Relaxed surfaces of P2Zr4Te4Ga (Pmma)

Miller indices refer to the conventional cell with roughly a = 21.6 Å, b = 3.9 Å, c = 6.7 Å. A slab's termination, or an adsorbate's site, needn't be the most stable one. Unless it was free, the lattice is the bulk crystal's, which may come from another functional.

A (100) slab with O added as an adsorbate (4 Ga, 1 O, 8 P, 16 Te and 16 Zr atoms), relaxed in RPBE with the first 23 atoms held:
45
Lattice="6.7424 0 0 0 7.7939 0 0 0 37.5158" pbc="T T F"
Ga 0.008 0 6.668
Te 4.455 0 8.549
Te 1.145 1.982 8.558
Te 4.496 3.897 8.56
Te 1.145 5.812 8.558
Zr 2.22 0 10.491
Zr 5.618 1.955 10.467
Zr 2.279 3.897 10.514
Zr 5.618 5.839 10.467
P 6.732 0 11.877
P 3.372 1.944 11.885
P 0.001 3.897 11.881
P 3.372 5.85 11.885
Zr 4.49 0 13.263
Zr 1.117 1.946 13.291
Zr 4.495 3.897 13.266
Zr 1.117 5.847 13.291
Te 2.25 0 15.202
Te 5.607 1.947 15.214
Te 2.251 3.897 15.2
Te 5.607 5.846 15.214
Ga 0.03 0 17.514
Ga 0.03 3.897 17.502
Te 5.53 1.92 19.781
Te 2.198 3.881 19.828
Te 5.579 5.853 19.798
Te 2.215 7.757 19.815
Zr 1.011 1.907 21.686
Zr 4.506 3.923 21.723
Zr 1.081 5.834 21.742
Zr 4.408 7.756 21.772
P 3.284 1.957 23.034
P 6.713 3.843 23.079
P 3.319 5.845 23.179
P 0.001 7.767 23.265
Zr 5.516 1.956 24.537
Zr 2.143 3.875 24.484
Zr 5.599 5.667 24.492
Zr 2.683 0.08 24.861
O 4.138 1.209 25.792
Te 1.093 5.842 26.37
Te 0.973 1.879 26.473
Te 4.3 3.979 26.764
Te 4.453 6.798 26.969
Ga 0.192 3.912 28.408

A (100) slab with O added as an adsorbate (4 Ga, 1 O, 8 P, 16 Te and 16 Zr atoms), relaxed in RPBE with the first 23 atoms held:
45
Lattice="6.7424 0 0 0 7.7939 0 0 0 37.5158" pbc="T T F"
Ga 0.008 0 6.668
Te 4.455 0 8.549
Te 1.145 1.982 8.558
Te 4.496 3.897 8.56
Te 1.145 5.812 8.558
Zr 2.22 0 10.491
Zr 5.618 1.955 10.467
Zr 2.279 3.897 10.514
Zr 5.618 5.839 10.467
P 6.732 0 11.877
P 3.372 1.944 11.885
P 0.001 3.897 11.881
P 3.372 5.85 11.885
Zr 4.49 0 13.263
Zr 1.117 1.946 13.291
Zr 4.495 3.897 13.266
Zr 1.117 5.847 13.291
Te 2.25 0 15.202
Te 5.607 1.947 15.214
Te 2.251 3.897 15.2
Te 5.607 5.846 15.214
Ga 0.03 0 17.514
Ga 0.03 3.897 17.502
Te 2.256 0 19.814
Te 5.609 1.95 19.821
Te 2.265 3.897 19.815
Te 5.609 5.844 19.821
Zr 1.14 1.954 21.729
Zr 1.14 5.84 21.729
Zr 4.485 0 21.763
Zr 4.492 3.897 21.771
P 0.032 0 23.108
P 6.738 3.897 23.14
P 3.371 1.951 23.167
P 3.371 5.843 23.167
Zr 5.658 1.879 24.537
Zr 5.658 5.914 24.537
Zr 2.263 0 24.563
Zr 2.183 3.897 24.561
Te 4.534 3.897 26.317
Te 4.503 0 26.481
Te 1.118 1.938 26.488
Te 1.118 5.856 26.488
O 4.901 3.897 28.256
Ga 6.59 3.897 29.147

A (100) slab with O added as an adsorbate (4 Ga, 1 O, 8 P, 16 Te and 16 Zr atoms), relaxed in RPBE with the first 23 atoms held:
45
Lattice="6.7424 0 0 0 7.7939 0 0 0 37.5158" pbc="T T F"
Ga 0.008 0 6.668
Te 4.455 0 8.549
Te 1.145 1.982 8.558
Te 4.496 3.897 8.56
Te 1.145 5.812 8.558
Zr 2.22 0 10.491
Zr 5.618 1.955 10.467
Zr 2.279 3.897 10.514
Zr 5.618 5.839 10.467
P 6.732 0 11.877
P 3.372 1.944 11.885
P 0.001 3.897 11.881
P 3.372 5.85 11.885
Zr 4.49 0 13.263
Zr 1.117 1.946 13.291
Zr 4.495 3.897 13.266
Zr 1.117 5.847 13.291
Te 2.25 0 15.202
Te 5.607 1.947 15.214
Te 2.251 3.897 15.2
Te 5.607 5.846 15.214
Ga 0.03 0 17.514
Ga 0.03 3.897 17.502
Te 2.258 0 19.801
Te 5.655 1.976 19.813
Te 2.337 3.897 19.804
Te 5.655 5.818 19.813
Zr 4.447 0 21.703
Zr 1.183 2.025 21.735
Zr 1.183 5.769 21.735
Zr 4.558 3.897 21.8
P 0.017 0 22.819
P 3.479 1.934 23.231
P 3.479 5.86 23.231
P 6.725 3.897 23.264
Zr 2.207 0 24.481
Zr 2.24 3.897 24.494
Zr 5.918 1.678 24.73
Zr 5.918 6.116 24.73
O 0.392 0 25.494
Te 4.574 3.897 26.221
Te 4.198 0 26.585
Te 1.139 2.48 26.969
Te 1.139 5.314 26.969
Ga 5.795 3.897 28.807

A (100) slab with O added as an adsorbate (4 Ga, 1 O, 8 P, 16 Te and 16 Zr atoms), relaxed in RPBE with the first 23 atoms held:
45
Lattice="6.7424 0 0 0 7.7939 0 0 0 37.5158" pbc="T T F"
Ga 0.008 0 6.668
Te 4.455 0 8.549
Te 1.145 1.982 8.558
Te 4.496 3.897 8.56
Te 1.145 5.812 8.558
Zr 2.22 0 10.491
Zr 5.618 1.955 10.467
Zr 2.279 3.897 10.514
Zr 5.618 5.839 10.467
P 6.732 0 11.877
P 3.372 1.944 11.885
P 0.001 3.897 11.881
P 3.372 5.85 11.885
Zr 4.49 0 13.263
Zr 1.117 1.946 13.291
Zr 4.495 3.897 13.266
Zr 1.117 5.847 13.291
Te 2.25 0 15.202
Te 5.607 1.947 15.214
Te 2.251 3.897 15.2
Te 5.607 5.846 15.214
Ga 0.03 0 17.514
Ga 0.03 3.897 17.502
Te 5.613 1.95 19.802
Te 2.257 3.9 19.791
Te 5.591 5.843 19.794
Te 2.253 7.787 19.793
Zr 4.485 0.005 21.743
Zr 1.148 1.95 21.69
Zr 1.11 5.839 21.697
Zr 4.484 3.89 21.755
P 6.733 0.03 23.104
P 6.729 3.864 23.119
P 3.358 5.848 23.102
P 3.395 1.95 23.201
Zr 5.638 5.855 24.444
Zr 2.186 3.982 24.515
Zr 2.19 7.725 24.504
Zr 5.697 1.943 24.659
O 4.78 2.02 26.377
Te 1.026 5.854 26.437
Te 1.355 1.953 26.472
Te 4.295 4.47 26.69
Te 4.285 7.28 26.675
Ga 5.617 1.94 28.266

A (100) slab (4 Ga, 8 P, 16 Te and 16 Zr atoms), relaxed in RPBE with the first 23 atoms held:
44
Lattice="6.7424 0 0 0 7.7939 0 0 0 37.5158" pbc="T T F"
Ga 0.008 0 6.668
Te 4.455 0 8.549
Te 1.145 1.982 8.558
Te 4.496 3.897 8.56
Te 1.145 5.812 8.558
Zr 2.22 0 10.491
Zr 5.618 1.955 10.467
Zr 2.279 3.897 10.514
Zr 5.618 5.839 10.467
P 6.732 0 11.877
P 3.372 1.944 11.885
P 0.001 3.897 11.881
P 3.372 5.85 11.885
Zr 4.49 0 13.263
Zr 1.117 1.946 13.291
Zr 4.495 3.897 13.266
Zr 1.117 5.847 13.291
Te 2.25 0 15.202
Te 5.607 1.947 15.214
Te 2.251 3.897 15.2
Te 5.607 5.846 15.214
Ga 0.03 0 17.514
Ga 0.03 3.897 17.502
Te 2.264 0.008 19.823
Te 5.622 1.957 19.816
Te 2.263 3.905 19.821
Te 5.62 5.852 19.813
Zr 1.136 1.96 21.737
Zr 1.134 5.85 21.735
Zr 4.513 0.008 21.76
Zr 4.51 3.908 21.763
P 0.023 0.009 23.145
P 3.393 1.963 23.143
P 3.39 5.851 23.142
P 0.01 3.907 23.151
Zr 2.299 0.013 24.513
Zr 2.24 3.909 24.538
Zr 5.642 1.951 24.557
Zr 5.639 5.86 24.559
Te 4.521 0.011 26.467
Te 1.169 1.928 26.473
Te 4.486 3.906 26.479
Te 1.171 5.89 26.469
Ga 0.037 3.926 28.375
